Relaxed surfaces of ZrAl (Cmcm)

Miller indices refer to the conventional cell with roughly a = 3.4 Å, b = 10.9 Å, c = 4.3 Å. A slab's termination, or an adsorbate's site, needn't be the most stable one. Unless it was free, the lattice is the bulk crystal's, which may come from another functional.

A (010) slab (4 Al and 4 Zr atoms), relaxed in r2SCAN:
8
Lattice="3.3692 0 0 0 4.2744 0 0 0 23.9247" pbc="T T F"
Zr 0 1.069 7.676
Al 1.685 3.206 8.452
Al 1.685 1.069 10.044
Zr 0 3.206 10.96
Zr 1.685 1.069 12.965
Al 0 3.206 13.881
Al 0 1.069 15.473
Zr 1.685 3.206 16.249

A (010) slab with F added as an adsorbate (16 Al, 1 F and 16 Zr atoms), relaxed in r2SCAN with the first 16 atoms held:
33
Lattice="6.7384 4.2744 0 -6.7384 4.2744 0 0 0 23.9247" pbc="T T F"
Zr 0 1.069 6.426
Zr -3.369 5.343 6.426
Zr 0 5.343 6.426
Zr 3.369 5.343 6.426
Al -5.054 3.206 7.202
Al -1.685 3.206 7.202
Al 1.685 3.206 7.202
Al 5.054 3.206 7.202
Al -1.685 1.069 8.794
Al 1.685 1.069 8.794
Al -1.685 5.343 8.794
Al 1.685 5.343 8.794
Zr -3.369 3.206 9.71
Zr 0 3.206 9.71
Zr 3.369 3.206 9.71
Zr 0 7.48 9.71
Zr -5.04 5.334 11.704
Zr 5.04 5.334 11.704
Zr -1.699 5.352 11.704
Zr 1.699 5.352 11.704
Al 0 3.206 12.629
Al 0 7.48 12.594
Al -3.353 3.206 12.673
Al 3.353 3.206 12.673
Al 0 1.044 14.131
Al 0 5.367 14.131
Al -3.369 5.343 14.28
Al 3.369 5.343 14.28
Zr -1.64 7.48 14.995
Zr 1.64 7.48 14.995
Zr -1.549 3.206 15.122
Zr 1.549 3.206 15.122
F 0 3.206 16.644

A (010) slab with F added as an adsorbate (16 Al, 1 F and 16 Zr atoms), relaxed in r2SCAN with the first 16 atoms held:
33
Lattice="6.7384 4.2744 0 -6.7384 4.2744 0 0 0 23.9247" pbc="T T F"
Zr 0 1.069 6.426
Zr -3.369 5.343 6.426
Zr 0 5.343 6.426
Zr 3.369 5.343 6.426
Al -5.054 3.206 7.202
Al -1.685 3.206 7.202
Al 1.685 3.206 7.202
Al 5.054 3.206 7.202
Al -1.685 1.069 8.794
Al 1.685 1.069 8.794
Al -1.685 5.343 8.794
Al 1.685 5.343 8.794
Zr -3.369 3.206 9.71
Zr 0 3.206 9.71
Zr 3.369 3.206 9.71
Zr 0 7.48 9.71
Zr -1.684 1.068 11.729
Zr -5.054 5.34 11.692
Zr -1.685 5.342 11.729
Zr 1.685 5.344 11.692
Al -3.388 3.205 12.627
Al 0.018 3.205 12.64
Al 3.351 3.205 12.64
Al 0.019 7.479 12.627
Al 0.015 1.074 14.217
Al -3.384 5.349 14.217
Al 0.014 5.335 14.217
Al 3.355 5.335 14.217
Zr -1.699 3.205 14.979
Zr -1.67 7.479 14.979
Zr 1.685 7.478 15.015
Zr 1.685 3.205 15.258
F 1.685 3.203 17.19

A (111) slab (8 Al and 8 Zr atoms), relaxed in r2SCAN:
16
Lattice="5.4426 0 0 1.0428 5.6103 0 0 0 23.6344" pbc="T T F"
Al 5.414 1.227 7.578
Zr 2.804 2.2 7.856
Zr 5.631 4.07 8.285
Al 2.866 5.066 8.351
Al 3.54 0.592 10.101
Zr 0.848 1.544 10.295
Zr 3.534 3.456 10.694
Al 6.241 4.388 11.05
Al 2.558 5.585 12.585
Zr 4.223 0.906 12.94
Zr 1.467 2.818 13.339
Al 4.217 3.77 13.533
Zr 2.125 0.292 15.349
Al 5.934 4.906 15.283
Zr 4.953 2.162 15.779
Al 2.343 3.135 16.056

A (111) slab with F added as an adsorbate (16 Al, 1 F and 16 Zr atoms), relaxed in r2SCAN with the first 16 atoms held:
33
Lattice="-4.3998 5.6103 0 -6.4855 -5.6103 0 0 0 23.6344" pbc="T T F"
Al -6.514 -4.383 6.328
Al -5.472 1.227 6.328
Zr -8.081 2.2 6.606
Zr -2.639 2.2 6.606
Zr -6.297 -1.54 7.035
Zr -5.254 4.07 7.035
Al -9.063 -0.544 7.101
Al -3.62 -0.544 7.101
Al -7.345 0.592 8.851
Al -1.903 0.592 8.851
Zr -5.638 -4.066 9.045
Zr -4.595 1.544 9.045
Zr -8.395 -2.154 9.444
Zr -2.952 -2.154 9.444
Al -5.687 -1.223 9.8
Al -4.644 4.388 9.8
Al -3.92 -0.03 11.296
Al -9.388 -0.016 11.398
Zr -6.66 0.893 11.669
Zr -1.225 0.926 11.682
Zr -3.977 2.781 12.045
Zr -5.041 -2.768 12.127
Al -2.287 -1.856 12.241
Al -7.735 -1.822 12.324
Al -5.006 4.845 13.926
Zr -3.331 0.333 14.037
Al -6.052 -0.672 14.096
Zr -8.83 0.348 14.282
Zr -5.967 2.163 14.491
Zr -7.009 -3.449 14.607
Al -4.048 -2.319 14.735
Al -3.163 3.136 14.79
F -5.693 -4.427 15.904

A (111) slab with F added as an adsorbate (16 Al, 1 F and 16 Zr atoms), relaxed in r2SCAN with the first 16 atoms held:
33
Lattice="-4.3998 5.6103 0 -6.4855 -5.6103 0 0 0 23.6344" pbc="T T F"
Al -6.514 -4.383 6.328
Al -5.472 1.227 6.328
Zr -8.081 2.2 6.606
Zr -2.639 2.2 6.606
Zr -6.297 -1.54 7.035
Zr -5.254 4.07 7.035
Al -9.063 -0.544 7.101
Al -3.62 -0.544 7.101
Al -7.345 0.592 8.851
Al -1.903 0.592 8.851
Zr -5.638 -4.066 9.045
Zr -4.595 1.544 9.045
Zr -8.395 -2.154 9.444
Zr -2.952 -2.154 9.444
Al -5.687 -1.223 9.8
Al -4.644 4.388 9.8
Al -9.399 -0.022 11.363
Al -3.951 -0.019 11.357
Zr -1.253 0.953 11.645
Zr -6.685 0.95 11.659
Zr -4.995 -2.8 12.094
Al -7.667 -1.79 12.226
Zr -3.923 2.828 12.216
Al -2.24 -1.817 12.273
Al -4.897 5.001 13.938
Al -5.969 -0.658 13.985
Zr -8.719 0.267 14.114
Zr -3.251 0.3 14.089
Zr -7.095 -3.36 14.477
Zr -5.963 2.229 14.598
Al -4.192 -2.45 14.809
Al -3.214 3.175 15.068
F -4.628 2.658 16.203

A (111) slab with F added as an adsorbate (16 Al, 1 F and 16 Zr atoms), relaxed in r2SCAN with the first 16 atoms held:
33
Lattice="-4.3998 5.6103 0 -6.4855 -5.6103 0 0 0 23.6344" pbc="T T F"
Al -6.514 -4.383 6.328
Al -5.472 1.227 6.328
Zr -8.081 2.2 6.606
Zr -2.639 2.2 6.606
Zr -6.297 -1.54 7.035
Zr -5.254 4.07 7.035
Al -9.063 -0.544 7.101
Al -3.62 -0.544 7.101
Al -7.345 0.592 8.851
Al -1.903 0.592 8.851
Zr -5.638 -4.066 9.045
Zr -4.595 1.544 9.045
Zr -8.395 -2.154 9.444
Zr -2.952 -2.154 9.444
Al -5.687 -1.223 9.8
Al -4.644 4.388 9.8
Al -9.376 -0.031 11.336
Al -3.944 -0.04 11.362
Zr -6.678 0.916 11.669
Zr -1.239 0.907 11.687
Zr -5.02 -2.809 12.051
Zr -3.954 2.81 12.084
Al -7.708 -1.834 12.273
Al -2.261 -1.85 12.326
Al -5.964 -0.686 13.948
Al -4.919 4.918 14.019
Zr -8.739 0.307 14.095
Zr -3.278 0.313 14.107
Zr -6.955 -3.433 14.507
Al -4.163 -2.444 14.754
Zr -5.936 2.171 14.79
Al -3.031 3.185 14.766
F -5.46 1.978 16.641

A (001) slab (4 Al and 4 Zr atoms), relaxed in r2SCAN:
8
Lattice="3.3692 0 0 -1.6846 5.452 0 0 0 21.4116" pbc="T T F"
Al 0 4.831 7.403
Zr 0 1.79 7.665
Zr 1.685 3.715 9.574
Al 1.685 0.77 9.678
Al 0 4.682 11.733
Zr 0 1.737 11.838
Zr 1.685 3.662 13.747
Al 1.685 0.621 14.009

A (001) slab with F added as an adsorbate (12 Al, 1 F and 12 Zr atoms), relaxed in r2SCAN with the first 12 atoms held:
25
Lattice="-5.0538 5.452 0 -5.0538 -5.452 0 0 0 21.4116" pbc="T T F"
Al -8.423 -0.621 6.153
Al -5.054 -0.621 6.153
Al -1.685 -0.621 6.153
Zr -5.054 -3.662 6.415
Zr -6.738 1.79 6.415
Zr -3.369 1.79 6.415
Zr -6.738 -1.737 8.324
Zr -3.369 -1.737 8.324
Zr -5.054 3.715 8.324
Al -8.423 0.77 8.428
Al -5.054 0.77 8.428
Al -1.685 0.77 8.428
Al -8.48 -0.781 10.495
Al -5.054 -0.754 10.481
Al -1.628 -0.781 10.495
Zr -5.054 -3.676 10.569
Zr -6.727 1.72 10.581
Zr -3.381 1.72 10.581
Zr -6.737 -1.77 12.481
Zr -3.371 -1.77 12.481
Zr -5.054 3.602 12.628
Al -8.386 0.629 12.724
Al -1.722 0.629 12.724
Al -5.054 0.631 12.887
F -5.054 2.075 14.089

A (001) slab with F added as an adsorbate (12 Al, 1 F and 12 Zr atoms), relaxed in r2SCAN with the first 12 atoms held:
25
Lattice="-5.0538 5.452 0 -5.0538 -5.452 0 0 0 21.4116" pbc="T T F"
Al -8.423 -0.621 6.153
Al -5.054 -0.621 6.153
Al -1.685 -0.621 6.153
Zr -5.054 -3.662 6.415
Zr -6.738 1.79 6.415
Zr -3.369 1.79 6.415
Zr -6.738 -1.737 8.324
Zr -3.369 -1.737 8.324
Zr -5.054 3.715 8.324
Al -8.423 0.77 8.428
Al -5.054 0.77 8.428
Al -1.685 0.77 8.428
Al -8.333 -0.773 10.505
Al -5.054 -0.78 10.499
Al -1.774 -0.773 10.505
Zr -5.054 -3.753 10.578
Zr -6.753 1.787 10.552
Zr -3.355 1.787 10.552
Zr -5.054 3.744 12.479
Al -5.054 0.773 12.649
Zr -6.599 -1.722 12.678
Zr -3.509 -1.722 12.678
Al -8.381 0.621 12.725
Al -1.727 0.621 12.725
F -5.054 -2.214 14.102
